Relaxed structures from a DFT study of these cases:
- (1-ethyl-1,4-cyclohexadiene)(ethylbenzene)ruthenium adsorbed on β-Si3N4(0001) with 6.0 OH and 6.0 NH per nm²
- the reaction O-H* + Ru(PhEt)(Et-chd) → O-Ru(PhEt)(Et-chd·H)* (Ru(PhEt)(Et-chd) = (1-ethyl-1,4-cyclohexadiene)(ethylbenzene)ruthenium) on β-Si3N4(0001) with 6.0 OH and 6.0 NH per nm²
- the reaction O-H* + Ru(PhEt)(Et-chd) → O-Ru(Et-chd)(PhEt·H)* (Ru(PhEt)(Et-chd) = (1-ethyl-1,4-cyclohexadiene)(ethylbenzene)ruthenium) on β-Si3N4(0001) with 6.0 OH and 6.0 NH per nm²
- the reaction Ru(PhEt)(Et-chd) → RuC8H12(H)* + C8H10* (addition of the surface's N-H to its Et-chd ligand and its Ru, with what it took from the surface in brackets, in which further bonds part too; Ru(PhEt)(Et-chd) = (1-ethyl-1,4-cyclohexadiene)(ethylbenzene)ruthenium) on β-Si3N4(0001) with 6.0 OH and 6.0 NH per nm²
- the reaction Ru(PhEt)(Et-chd) → Ru(PhEt)* + Et-chd (Ru(PhEt)(Et-chd) = (1-ethyl-1,4-cyclohexadiene)(ethylbenzene)ruthenium) on β-Si3N4(0001) with 6.0 OH and 6.0 NH per nm²

They can include metastable forms and reference structures, such as a clean host or a free molecule. Learned potentials proposed many of the starting structures, and made any amorphous part.

A slab (C16H58N60O9RuSi45), relaxed in r2SCAN+rVV10 with the first 60 atoms held:
189
Lattice="13.1581 0 0 -6.5791 11.3953 0 0 0 30" pbc="T T F"
H 10.907 0.976 6
H 6.859 1.361 6
H 1.971 1.461 6
H 4.328 4.775 6
H 0.28 5.159 6
H 8.55 5.26 6
H -2.251 8.573 6
H 6.859 8.958 6
H 1.971 9.058 6
H 4.546 1.866 6.36
H -0.657 2.727 6.36
H 9.268 3.005 6.359
H -2.033 5.664 6.36
H 5.922 6.525 6.36
H 2.69 6.803 6.359
H 4.546 9.463 6.36
H -0.657 10.323 6.36
H -3.89 10.602 6.359
N 8.772 0 7.197
Si 10.487 0.212 7.197
Si 7.731 1.378 7.197
Si 1.52 2.207 7.197
N -0.203 2.392 7.197
N 4.609 2.426 7.197
N 8.752 2.779 7.197
N 2.193 3.798 7.197
Si 3.908 4.011 7.197
Si 1.152 5.177 7.197
Si 8.099 6.006 7.197
N -1.97 6.225 7.197
N 6.376 6.19 7.197
N 2.173 6.577 7.197
N -4.386 7.597 7.197
Si -2.672 7.809 7.197
Si 7.731 8.975 7.197
Si 1.52 9.804 7.197
N -0.203 9.989 7.197
N 4.609 10.023 7.197
N -4.406 10.375 7.197
N 4.386 0 8.649
N 10.985 1.02 8.649
N 1.97 1.372 8.649
N 6.782 1.406 8.649
Si 5.059 1.591 8.649
Si -1.152 2.42 8.649
Si 9.251 3.586 8.649
N -2.193 3.798 8.649
N 4.406 4.818 8.649
N 0.203 5.205 8.649
N 8.549 5.171 8.649
Si -1.52 5.39 8.649
Si 5.427 6.218 8.649
Si 2.672 7.384 8.649
N 4.386 7.597 8.649
N -2.173 8.617 8.649
N 1.97 8.969 8.649
N 6.782 9.003 8.649
Si 5.059 9.188 8.649
Si -1.152 10.017 8.649
Si -3.908 11.183 8.649
N 8.772 0 10.12
Si 10.492 0.199 10.095
Si 7.74 1.392 10.097
Si 1.504 2.209 10.099
N -0.221 2.398 10.101
N 4.612 2.407 10.1
N 8.765 2.792 10.101
N 2.193 3.798 10.117
Si 3.913 3.996 10.098
Si 1.16 5.188 10.099
Si 8.084 6.008 10.099
N -1.964 6.206 10.103
N 6.359 6.196 10.098
N 2.186 6.589 10.099
N -4.386 7.597 10.119
Si -2.665 7.794 10.1
Si 7.741 8.988 10.098
Si 1.503 9.806 10.098
N -0.223 9.993 10.102
N 4.613 10.006 10.098
N -4.393 10.389 10.1
N 10.996 0.995 11.545
N 6.798 1.426 11.548
N 4.421 4.79 11.548
N 1.942 8.974 11.55
N 6.799 9.027 11.549
N 1.941 1.376 11.552
Si 5.078 1.584 11.563
Si -1.164 2.409 11.567
Si 9.244 3.607 11.566
N 0.223 5.226 11.552
N 8.518 5.175 11.552
Si -1.498 5.388 11.571
Si 5.413 6.204 11.559
Si 2.666 7.405 11.56
N -2.167 8.589 11.553
Si 5.079 9.182 11.558
Si -1.167 9.998 11.566
Si -3.916 11.202 11.565
N -2.194 3.8 11.664
N 4.386 7.597 11.654
N -2.194 11.393 11.664
Si 10.468 0.217 13.003
Si 7.73 1.359 13.013
Si 1.534 2.22 13.019
N -0.169 2.424 12.974
N 4.572 2.439 12.972
N 8.756 2.732 12.968
Si 3.896 4.018 13.015
Si 1.162 5.16 13.015
Si 8.107 6.016 13.018
N -2.008 6.245 12.974
N 6.405 6.226 12.965
N 2.187 6.535 12.966
Si -2.692 7.814 13.022
Si 7.729 8.957 13.018
Si 1.534 9.812 13.017
N -0.168 10.012 12.971
N 4.561 10.035 12.963
N -4.402 10.331 12.971
N 2.201 3.797 13.133
N 8.767 7.597 13.145
N 2.191 11.394 13.149
H 4.093 1.82 13.627
H 9.515 2.655 13.645
H 2.957 6.444 13.629
H 6.1 6.94 13.626
H 4.093 9.414 13.623
H -3.632 10.239 13.634
H -0.479 10.716 13.64
H -0.48 3.116 13.659
H -2.416 5.623 13.672
H 11.839 1.418 14.225
H 6.008 1.95 14.221
H 5.271 5.205 14.234
H 6.015 9.562 14.235
H 1.865 0.444 14.258
O 10.933 1.076 14.305
O 6.748 1.327 14.318
O 2.062 1.392 14.324
H 8.423 4.249 14.302
O 4.357 4.886 14.318
O 0.227 5.11 14.34
O 8.599 5.2 14.337
H 1.872 8.037 14.256
O -2.248 8.689 14.327
O 6.744 8.925 14.32
H -1.324 8.979 14.28
O 2.061 8.987 14.324
H -0.501 5.744 14.364
H 10.656 3.698 15.077
H 8.994 0.97 15.97
C -2.051 3.934 16.039
H -0.761 2.16 16.11
H -3.014 5.853 16.228
H -1.244 5.99 16.339
H 4.281 11.041 16.405
H 7.447 2.818 16.622
C -1.071 3.074 16.607
C -2.114 5.349 16.581
C 9.013 1.35 16.983
C 8.142 2.416 17.348
H 0.512 4.454 17.301
C 4.141 10.957 17.486
H 3.555 10.044 17.645
C -0.179 3.676 17.667
H 6.077 10.026 17.719
Ru 10.297 2.977 17.771
C 9.886 0.736 17.922
H 12.639 0.364 18.078
H 0.421 2.9 18.15
C -2.235 5.02 18.054
C 5.495 10.83 18.171
C -1.255 4.167 18.621
C 8.194 2.928 18.652
H -2.856 5.636 18.698
H 7.567 3.762 18.941
C 9.965 1.292 19.216
H 5.397 10.601 19.234
C 9.147 2.408 19.563
H 10.649 0.885 19.949
H 1.056 4.885 19.951
C -0.984 4.146 20.098
H -0.149 6.148 20.204
H -0.696 3.135 20.407
H 9.24 2.847 20.548
C 0.129 5.127 20.476
H -1.899 4.398 20.644
H 0.334 5.103 21.547

A slab (C16H58N60O9RuSi45, net moment 2 μB), relaxed in r2SCAN+rVV10 with the first 60 atoms held:
189
Lattice="13.1581 0 0 -6.5791 11.3953 0 0 0 30" pbc="T T F"
H 10.907 0.976 6
H 6.859 1.361 6
H 1.971 1.461 6
H 4.328 4.775 6
H 0.28 5.159 6
H 8.55 5.26 6
H -2.251 8.573 6
H 6.859 8.958 6
H 1.971 9.058 6
H 4.546 1.866 6.36
H -0.657 2.727 6.36
H 9.268 3.005 6.359
H -2.033 5.664 6.36
H 5.922 6.525 6.36
H 2.69 6.803 6.359
H 4.546 9.463 6.36
H -0.657 10.323 6.36
H -3.89 10.602 6.359
N 8.772 0 7.197
Si 10.487 0.212 7.197
Si 7.731 1.378 7.197
Si 1.52 2.207 7.197
N -0.203 2.392 7.197
N 4.609 2.426 7.197
N 8.752 2.779 7.197
N 2.193 3.798 7.197
Si 3.908 4.011 7.197
Si 1.152 5.177 7.197
Si 8.099 6.006 7.197
N -1.97 6.225 7.197
N 6.376 6.19 7.197
N 2.173 6.577 7.197
N -4.386 7.597 7.197
Si -2.672 7.809 7.197
Si 7.731 8.975 7.197
Si 1.52 9.804 7.197
N -0.203 9.989 7.197
N 4.609 10.023 7.197
N -4.406 10.375 7.197
N 4.386 0 8.649
N 10.985 1.02 8.649
N 1.97 1.372 8.649
N 6.782 1.406 8.649
Si 5.059 1.591 8.649
Si -1.152 2.42 8.649
Si 9.251 3.586 8.649
N -2.193 3.798 8.649
N 4.406 4.818 8.649
N 0.203 5.205 8.649
N 8.549 5.171 8.649
Si -1.52 5.39 8.649
Si 5.427 6.218 8.649
Si 2.672 7.384 8.649
N 4.386 7.597 8.649
N -2.173 8.617 8.649
N 1.97 8.969 8.649
N 6.782 9.003 8.649
Si 5.059 9.188 8.649
Si -1.152 10.017 8.649
Si -3.908 11.183 8.649
N 8.771 0.001 10.123
Si 10.493 0.196 10.098
Si 7.737 1.392 10.099
Si 1.507 2.2 10.101
N -0.223 2.396 10.099
N 4.617 2.416 10.096
N 8.759 2.794 10.101
N 2.191 3.797 10.122
Si 3.911 3.999 10.097
Si 1.162 5.188 10.097
Si 8.08 6.011 10.097
N -1.97 6.208 10.093
N 6.355 6.194 10.1
N 2.187 6.591 10.101
N -4.388 7.597 10.121
Si -2.671 7.796 10.085
Si 7.741 8.998 10.107
Si 1.506 9.807 10.097
N -0.217 9.998 10.097
N 4.615 10.004 10.104
N -4.386 10.39 10.114
N 1.945 1.377 11.549
N 0.215 5.235 11.546
Si -1.505 5.38 11.549
N -2.153 8.594 11.529
Si -1.173 10.02 11.548
N 4.39 0.009 11.64
N 10.984 0.996 11.55
N 6.796 1.433 11.553
Si 5.07 1.589 11.558
Si -1.177 2.407 11.554
Si 9.234 3.61 11.562
N 10.954 3.8 11.649
N 4.414 4.794 11.551
N 8.511 5.179 11.553
Si 5.411 6.208 11.563
Si 2.666 7.407 11.563
N 1.932 8.973 11.553
N 6.806 9.011 11.561
Si 5.093 9.186 11.572
Si -3.923 11.175 11.631
N 4.384 7.601 11.666
N -2.03 6.235 12.948
Si 10.466 0.219 13.018
Si 7.727 1.368 13.019
Si 1.513 2.231 12.994
N -0.189 2.447 12.958
N 4.551 2.439 12.972
N 8.757 2.739 12.976
Si 3.879 4.021 13.014
Si 1.143 5.169 13.015
Si 8.107 6.032 13.015
N 6.403 6.228 12.976
N 2.174 6.542 12.974
Si -2.707 7.807 12.959
Si 7.773 9.038 13.029
Si 1.53 9.815 13.018
N -0.189 10.016 12.982
N 4.57 10.048 12.967
N 2.18 3.81 13.148
N -4.355 10.362 13.059
N 8.761 0.002 13.157
N -4.388 7.613 13.152
H 4.056 1.81 13.607
H 9.535 2.639 13.628
H -0.494 3.164 13.615
H -2.505 5.618 13.606
H 2.951 6.431 13.626
H 6.117 6.983 13.601
H -0.463 10.788 13.595
H 4.183 9.427 13.675
H 1.959 0.39 14.004
H -1.218 9.034 14.007
H 11.838 1.409 14.232
H 5.979 1.944 14.197
H 8.454 4.244 14.226
H 5.257 5.226 14.212
H -0.577 5.775 14.224
H 1.858 8.015 14.211
O 10.923 1.093 14.321
O 6.728 1.33 14.314
O 1.993 1.355 14.267
O 4.345 4.898 14.311
O 0.155 5.142 14.315
O 8.637 5.194 14.316
O -2.097 8.631 14.257
O 2.019 8.968 14.323
O 6.81 8.895 14.357
H 6.15 9.593 14.454
Ru -3.357 10.11 15.235
H 4.451 7.622 15.626
H 6.608 6.461 15.795
H 0.586 0.405 16.083
H 2.974 1.257 16.319
H 3.033 9.455 16.469
C 4.629 8.031 16.618
C 3.261 0.29 16.722
H -2.348 8.225 16.85
H -0.603 10.039 16.814
H 6.736 10.249 16.824
H 5.325 0.864 16.928
H 6.615 4.213 16.861
H 4.97 4.865 16.875
C 6.523 6.384 16.881
C -5.814 11.151 16.944
C -2.606 9.274 16.997
C -4.359 10.774 17.012
C 3.825 9.062 17.093
C 5.979 5.006 17.264
H 7.541 6.492 17.268
C 4.601 0.216 17.426
C 5.665 7.506 17.392
C -1.473 10.155 17.468
H -4.624 8.735 17.643
C -3.896 9.541 17.765
C 0.344 0.49 18.221
H 12.438 0.729 18.192
H 0.906 1.42 18.332
H 5.943 4.893 18.349
H 4.476 0.622 18.439
C 4.04 9.575 18.368
H -1.141 9.875 18.478
C 5.862 8.029 18.671
H 3.418 10.379 18.741
H -3.754 9.706 18.847
H -6.056 11.27 19.104
C 5.055 9.05 19.158
H 6.661 7.631 19.288
H 5.227 9.444 20.153

A slab (C16H58N60O9RuSi45), relaxed in r2SCAN+rVV10 with the first 60 atoms held:
189
Lattice="13.1581 0 0 -6.5791 11.3953 0 0 0 30" pbc="T T F"
H 10.907 0.976 6
H 6.859 1.361 6
H 1.971 1.461 6
H 4.328 4.775 6
H 0.28 5.159 6
H 8.55 5.26 6
H -2.251 8.573 6
H 6.859 8.958 6
H 1.971 9.058 6
H 4.546 1.866 6.36
H -0.657 2.727 6.36
H 9.268 3.005 6.359
H -2.033 5.664 6.36
H 5.922 6.525 6.36
H 2.69 6.803 6.359
H 4.546 9.463 6.36
H -0.657 10.323 6.36
H -3.89 10.602 6.359
N 8.772 0 7.197
Si 10.487 0.212 7.197
Si 7.731 1.378 7.197
Si 1.52 2.207 7.197
N -0.203 2.392 7.197
N 4.609 2.426 7.197
N 8.752 2.779 7.197
N 2.193 3.798 7.197
Si 3.908 4.011 7.197
Si 1.152 5.177 7.197
Si 8.099 6.006 7.197
N -1.97 6.225 7.197
N 6.376 6.19 7.197
N 2.173 6.577 7.197
N -4.386 7.597 7.197
Si -2.672 7.809 7.197
Si 7.731 8.975 7.197
Si 1.52 9.804 7.197
N -0.203 9.989 7.197
N 4.609 10.023 7.197
N -4.406 10.375 7.197
N 4.386 0 8.649
N 10.985 1.02 8.649
N 1.97 1.372 8.649
N 6.782 1.406 8.649
Si 5.059 1.591 8.649
Si -1.152 2.42 8.649
Si 9.251 3.586 8.649
N -2.193 3.798 8.649
N 4.406 4.818 8.649
N 0.203 5.205 8.649
N 8.549 5.171 8.649
Si -1.52 5.39 8.649
Si 5.427 6.218 8.649
Si 2.672 7.384 8.649
N 4.386 7.597 8.649
N -2.173 8.617 8.649
N 1.97 8.969 8.649
N 6.782 9.003 8.649
Si 5.059 9.188 8.649
Si -1.152 10.017 8.649
Si -3.908 11.183 8.649
N 8.771 0.002 10.126
Si 10.493 0.198 10.099
Si 7.738 1.392 10.099
Si 1.512 2.208 10.116
N -0.216 2.395 10.1
N 4.616 2.412 10.099
N 8.765 2.791 10.099
N 2.195 3.802 10.118
Si 3.914 3.998 10.098
Si 1.162 5.188 10.092
Si 8.083 6.007 10.098
N -1.97 6.209 10.093
N 6.357 6.188 10.1
N 2.185 6.591 10.098
N -4.385 7.594 10.119
Si -2.668 7.798 10.1
Si 7.737 8.983 10.097
Si 1.502 9.808 10.097
N -0.223 9.994 10.101
N 4.612 10.004 10.1
N -4.396 10.387 10.103
N 0.214 5.233 11.536
Si -1.508 5.382 11.549
N 1.943 8.976 11.549
N 6.791 8.97 11.538
N 4.382 0.005 11.645
N 11.001 0.99 11.551
N 1.954 1.397 11.578
N 6.799 1.437 11.555
Si 5.072 1.585 11.561
Si -1.157 2.402 11.563
Si 9.248 3.605 11.559
N 4.419 4.788 11.555
N 8.518 5.173 11.552
Si 5.415 6.201 11.563
Si 2.665 7.406 11.557
N -2.168 8.595 11.554
Si 5.082 9.173 11.556
Si -1.176 10.009 11.561
Si -3.928 11.208 11.571
N -2.191 3.793 11.651
N 4.382 7.591 11.66
N -2.037 6.228 12.947
N -4.461 10.356 12.94
Si 10.476 0.214 13.015
Si 7.737 1.367 13.016
N -0.177 2.429 12.984
N 4.556 2.432 12.98
N 8.775 2.733 12.969
Si 3.878 4.013 13.014
Si 1.149 5.166 12.993
Si 8.115 6.022 13.017
N 6.407 6.215 12.977
N 2.181 6.537 12.963
Si -2.687 7.824 13.026
Si 7.733 8.971 13.01
Si 1.534 9.817 13.014
N -0.168 10.025 12.962
N 4.566 10.029 12.965
Si 1.536 2.183 13.093
N 2.18 3.806 13.141
N 8.775 0.003 13.161
N -4.388 7.604 13.158
H 4.044 1.807 13.609
H 9.555 2.629 13.617
H -0.479 3.177 13.607
H -2.509 5.607 13.603
H 2.958 6.43 13.615
H 6.109 6.947 13.623
H 4.095 9.405 13.62
H -0.478 10.734 13.625
H -4.42 10.963 13.764
H 11.865 1.444 14.129
H -0.601 5.803 14.125
H 5.983 1.965 14.15
H 8.459 4.225 14.209
H 5.26 5.2 14.222
H 1.868 8.022 14.21
H -1.233 8.943 14.195
H 6.014 9.573 14.207
O 10.972 1.083 14.308
O 6.744 1.374 14.313
O 4.349 4.873 14.327
O 0.142 5.187 14.281
O 8.631 5.177 14.318
O -2.122 8.58 14.348
O 6.747 8.943 14.317
O 2.044 8.973 14.318
O 2.013 1.352 14.37
H -1.698 11.256 15.14
H 1.73 3.678 15.42
H -3.724 9.928 15.404
H -0.316 2.042 15.954
H -0.63 3.745 16.051
C -3.421 10.602 16.192
C -2.004 11.11 16.176
H 6.308 11.082 16.234
C 1.411 3.265 16.366
Ru 2.396 1.308 16.454
C -0.05 2.944 16.528
H 5.156 1.84 16.613
H -1.268 10.433 16.638
H 7.685 9.07 16.684
C 4.444 1.051 16.841
C 6.358 10.665 17.243
H 3.216 3.848 17.299
C -4.254 10.69 17.311
C -5.512 9.868 17.426
H 5.484 10.025 17.377
C 2.244 3.387 17.455
C -0.492 2.765 17.944
H 12.866 0.098 17.952
C 3.751 1.132 18.089
H 11.636 2.455 18.079
C 2.644 0.276 18.311
H 7.649 9.394 18.414
H 3.954 1.934 18.785
C 1.712 3.417 18.86
C 0.287 2.966 19.006
H 2.015 0.398 19.186
H 1.789 4.457 19.215
H 2.344 2.854 19.558
H 11.334 1.412 20.136
H 10.852 3.107 20.197
C -0.172 2.789 20.425
C 11.538 2.37 20.618
H 0.489 2.056 20.909
H 0.015 3.727 20.966
H 11.308 2.265 21.678

A slab (C8H46N60O9RuSi45), relaxed in r2SCAN+rVV10 with the first 60 atoms held:
169
Lattice="13.1581 0 0 -6.5791 11.3953 0 0 0 30" pbc="T T F"
H 10.907 0.976 6
H 6.859 1.361 6
H 1.971 1.461 6
H 4.328 4.775 6
H 0.28 5.159 6
H 8.55 5.26 6
H -2.251 8.573 6
H 6.859 8.958 6
H 1.971 9.058 6
H 4.546 1.866 6.36
H -0.657 2.727 6.36
H 9.269 3.005 6.359
H -2.033 5.664 6.36
H 5.922 6.525 6.36
H 2.689 6.803 6.359
H 4.546 9.463 6.36
H -0.657 10.323 6.36
H -3.89 10.602 6.359
N 8.772 0 7.197
Si 10.487 0.212 7.197
Si 7.731 1.379 7.197
Si 1.52 2.207 7.197
N -0.203 2.392 7.197
N 4.609 2.426 7.197
N 8.752 2.779 7.197
N 2.193 3.798 7.197
Si 3.908 4.011 7.197
Si 1.152 5.177 7.197
Si 8.099 6.006 7.197
N -1.97 6.225 7.197
N 6.376 6.191 7.197
N 2.173 6.577 7.197
N -4.386 7.597 7.197
Si -2.672 7.809 7.197
Si 7.731 8.975 7.197
Si 1.52 9.804 7.197
N -0.203 9.989 7.197
N 4.609 10.023 7.197
N -4.406 10.375 7.197
N 4.386 0 8.649
N 10.985 1.02 8.649
N 1.97 1.372 8.649
N 6.783 1.406 8.649
Si 5.059 1.591 8.649
Si -1.152 2.42 8.649
Si 9.251 3.586 8.649
N -2.193 3.799 8.649
N 4.406 4.818 8.649
N 0.203 5.205 8.649
N 8.549 5.171 8.649
Si -1.52 5.389 8.649
Si 5.427 6.218 8.649
Si 2.672 7.384 8.649
N 4.386 7.597 8.649
N -2.173 8.617 8.649
N 1.97 8.969 8.649
N 6.782 9.003 8.649
Si 5.059 9.188 8.649
Si -1.152 10.017 8.649
Si -3.908 11.183 8.649
N 8.775 0.004 10.145
Si 10.503 0.201 10.124
Si 7.739 1.391 10.102
Si 1.496 2.21 10.097
N -0.23 2.391 10.104
N 4.61 2.409 10.096
N 8.757 2.795 10.097
N 2.189 3.8 10.123
Si 3.911 3.997 10.096
Si 1.158 5.193 10.099
Si 8.088 6.014 10.093
N -1.963 6.204 10.101
N 6.363 6.198 10.096
N 2.184 6.596 10.101
N -4.378 7.599 10.113
Si -2.659 7.794 10.098
Si 7.747 8.985 10.093
Si 1.509 9.811 10.1
N -0.218 9.994 10.097
N 4.617 10.004 10.093
N -4.392 10.388 10.098
N 1.949 1.378 11.545
N 6.791 1.419 11.548
N 4.424 4.793 11.546
N 8.528 5.191 11.544
N -2.153 8.589 11.55
N 6.814 9.014 11.544
Si 5.096 9.182 11.545
N 10.998 0.964 11.592
Si 5.072 1.583 11.555
Si -1.182 2.386 11.574
Si 9.228 3.611 11.557
N 0.219 5.233 11.551
Si -1.506 5.375 11.564
Si 5.42 6.205 11.558
Si 2.675 7.415 11.557
N 1.951 8.989 11.558
Si -1.162 10.005 11.558
Si -3.915 11.202 11.559
N 10.953 3.791 11.663
N 4.394 7.598 11.652
N -2.197 11.393 11.656
N -0.139 2.457 12.949
N 4.609 10.038 12.945
Si 7.697 1.391 13.036
Si 1.551 2.227 13.007
N 4.551 2.44 12.959
N 8.688 2.78 12.96
Si 3.899 4.026 13.013
Si 1.159 5.161 13.01
Si 8.12 6.023 13.014
N -2.015 6.234 12.973
N 6.416 6.224 12.967
N 2.199 6.527 12.959
Si -2.68 7.817 13.016
Si 7.736 8.959 13.016
Si 1.535 9.815 13.036
N -0.166 10.043 12.962
N -4.399 10.337 12.971
N 2.205 3.808 13.15
N -4.378 7.603 13.145
Si 10.517 0.21 13.154
N 8.756 0.031 13.269
H 4.068 1.821 13.611
H 9.475 2.711 13.607
H -0.434 3.198 13.586
H -2.487 5.616 13.632
H 2.975 6.425 13.614
H 6.107 6.936 13.628
H -3.623 10.237 13.625
H -0.473 10.769 13.61
H 4.234 9.433 13.672
O 10.84 1.631 14.118
H 1.834 7.938 14.072
H 1.883 0.436 14.214
H 5.932 1.978 14.165
H 5.287 5.202 14.227
H -0.563 5.757 14.224
H -1.3 9.017 14.214
O 2.061 1.387 14.313
O 6.667 1.354 14.303
H 11.791 1.708 14.289
H 8.43 4.255 14.264
O 4.372 4.886 14.316
O 0.181 5.138 14.318
O 8.638 5.201 14.327
O -2.21 8.69 14.313
O 1.985 8.881 14.287
O 6.773 8.918 14.336
H 6.073 9.588 14.313
Ru 9.724 0.337 15.406
H 10.868 3.474 15.882
H 3.589 9.072 16.604
H 1.221 9.831 16.55
H -0.619 1.712 16.75
C 3.348 10.106 16.812
C 1.995 10.537 16.816
C -1.847 3.483 16.881
H -0.962 4.12 16.851
H 5.413 10.794 17.007
C 4.365 11.071 17.036
C 8.219 0.472 17.191
H 7.175 0.76 17.209
C 10.584 1.047 17.241
C 11.685 2.075 17.334
C 9.211 1.416 17.432
H 10.591 3.95 17.553
H 8.946 2.44 17.658
H -1.12 2.112 18.372

A slab (C16H58N60O9RuSi45), relaxed in r2SCAN+rVV10 with the first 60 atoms held:
189
Lattice="13.1581 0 0 -6.5791 11.3953 0 0 0 30" pbc="T T F"
H 10.907 0.976 6
H 6.859 1.361 6
H 1.971 1.461 6
H 4.328 4.775 6
H 0.28 5.159 6
H 8.55 5.26 6
H -2.251 8.573 6
H 6.859 8.958 6
H 1.971 9.058 6
H 4.546 1.866 6.36
H -0.657 2.727 6.36
H 9.268 3.005 6.359
H -2.033 5.664 6.36
H 5.922 6.525 6.36
H 2.69 6.803 6.359
H 4.546 9.463 6.36
H -0.657 10.323 6.36
H -3.89 10.602 6.359
N 8.772 0 7.197
Si 10.487 0.212 7.197
Si 7.731 1.378 7.197
Si 1.52 2.207 7.197
N -0.203 2.392 7.197
N 4.609 2.426 7.197
N 8.752 2.779 7.197
N 2.193 3.798 7.197
Si 3.908 4.011 7.197
Si 1.152 5.177 7.197
Si 8.099 6.006 7.197
N -1.97 6.225 7.197
N 6.376 6.19 7.197
N 2.173 6.577 7.197
N -4.386 7.597 7.197
Si -2.672 7.809 7.197
Si 7.731 8.975 7.197
Si 1.52 9.804 7.197
N -0.203 9.989 7.197
N 4.609 10.023 7.197
N -4.406 10.375 7.197
N 4.386 0 8.649
N 10.985 1.02 8.649
N 1.97 1.372 8.649
N 6.782 1.406 8.649
Si 5.059 1.591 8.649
Si -1.152 2.42 8.649
Si 9.251 3.586 8.649
N -2.193 3.798 8.649
N 4.406 4.818 8.649
N 0.203 5.205 8.649
N 8.549 5.171 8.649
Si -1.52 5.39 8.649
Si 5.427 6.218 8.649
Si 2.672 7.384 8.649
N 4.386 7.597 8.649
N -2.173 8.617 8.649
N 1.97 8.969 8.649
N 6.782 9.003 8.649
Si 5.059 9.188 8.649
Si -1.152 10.017 8.649
Si -3.908 11.183 8.649
N 8.77 0 10.124
Si 10.492 0.195 10.094
Si 7.738 1.392 10.096
Si 1.515 2.205 10.126
N -0.214 2.394 10.092
N 4.615 2.414 10.096
N 8.764 2.791 10.097
N 2.195 3.801 10.124
Si 3.913 3.999 10.1
Si 1.161 5.187 10.096
Si 8.082 6.009 10.097
N -1.966 6.212 10.094
N 6.356 6.188 10.101
N 2.185 6.59 10.098
N -4.386 7.596 10.118
Si -2.668 7.799 10.1
Si 7.737 8.986 10.099
Si 1.501 9.806 10.097
N -0.223 9.993 10.101
N 4.612 10.002 10.1
N -4.397 10.389 10.107
N 11.002 0.989 11.542
N 6.799 1.439 11.55
Si -1.16 2.404 11.544
N 0.219 5.234 11.546
Si -1.504 5.385 11.55
N 6.792 8.972 11.543
N 4.381 0.006 11.642
N 1.949 1.398 11.597
Si 5.071 1.585 11.554
Si 9.249 3.609 11.553
N -2.191 3.797 11.64
N 4.415 4.789 11.559
N 8.516 5.174 11.551
Si 5.413 6.201 11.564
Si 2.663 7.404 11.558
N -2.171 8.596 11.556
N 1.941 8.974 11.55
Si 5.083 9.173 11.557
Si -1.178 10.01 11.561
Si -3.932 11.211 11.58
N 4.381 7.592 11.662
N -2.038 6.228 12.947
Si 10.476 0.217 13.005
Si 7.745 1.368 13.005
N -0.187 2.45 12.96
N 4.552 2.429 12.972
N 8.782 2.734 12.962
Si 3.872 4.011 13.02
Si 1.154 5.162 13.009
Si 8.115 6.024 13.016
N 6.406 6.219 12.978
N 2.185 6.536 12.969
Si -2.687 7.824 13.028
Si 7.737 8.978 13.016
Si 1.531 9.818 13.012
N -0.17 10.028 12.963
N 4.567 10.031 12.966
N -4.456 10.362 12.958
Si 1.522 2.178 13.131
N 8.777 0.001 13.154
N 2.178 3.801 13.172
N -4.388 7.606 13.159
H -0.488 3.246 13.519
H 4.009 1.805 13.573
H 9.565 2.625 13.607
H -2.505 5.606 13.606
H 2.965 6.432 13.616
H 6.112 6.956 13.619
H 4.088 9.409 13.616
H -0.482 10.735 13.626
H -4.501 11.005 13.762
H 11.848 1.491 14.087
H 5.983 1.954 14.103
H 8.464 4.221 14.194
H 5.278 5.206 14.189
H -0.592 5.802 14.156
H 1.871 8.024 14.206
H -1.238 8.944 14.196
H 6.014 9.577 14.206
O 10.968 1.101 14.286
O 6.754 1.384 14.3
O 4.375 4.865 14.326
O 0.148 5.183 14.3
O 8.627 5.173 14.316
O 2.042 8.976 14.318
O 6.752 8.952 14.325
O 1.957 1.34 14.412
O -2.125 8.578 14.353
H 4.195 0.006 14.487
H -0.303 2.922 15.263
H 4.731 2.204 15.615
C -2.207 11.369 15.563
H -3.807 9.808 15.687
H -1.237 10.87 15.715
H 12.681 0.544 15.955
C 4.336 1.353 16.159
H 1.72 4.032 16.211
C -3.338 10.627 16.215
C -0.149 2.753 16.315
C -0.079 1.28 16.641
Ru 2.187 1.283 16.676
C 1.211 3.24 16.746
H -0.97 3.262 16.844
H 6.965 9.727 16.848
H 5.256 10.095 17.028
H 6.761 2.46 17.385
C 4.198 1.536 17.539
H 4.559 3.632 17.595
C 6.172 9.877 17.582
C -3.581 10.777 17.566
C 0.236 0.932 17.941
C 1.567 2.869 18.046
H 6.019 8.936 18.112
H -4.243 10.09 18.076
C 4.773 2.749 18.206
C 3.46 0.54 18.259
C 6.288 2.589 18.36
H 2.385 3.364 18.55
C 6.5 10.997 18.556
H 6.721 3.467 18.841
C 0.567 2.086 18.864
H 6.528 1.713 18.966
H -0.327 2.671 19.137
H 4.316 2.903 19.187
H -5.852 10.706 19.238
H 5.637 11.174 19.216
H 3.275 0.661 19.32
H 1.014 1.721 19.791
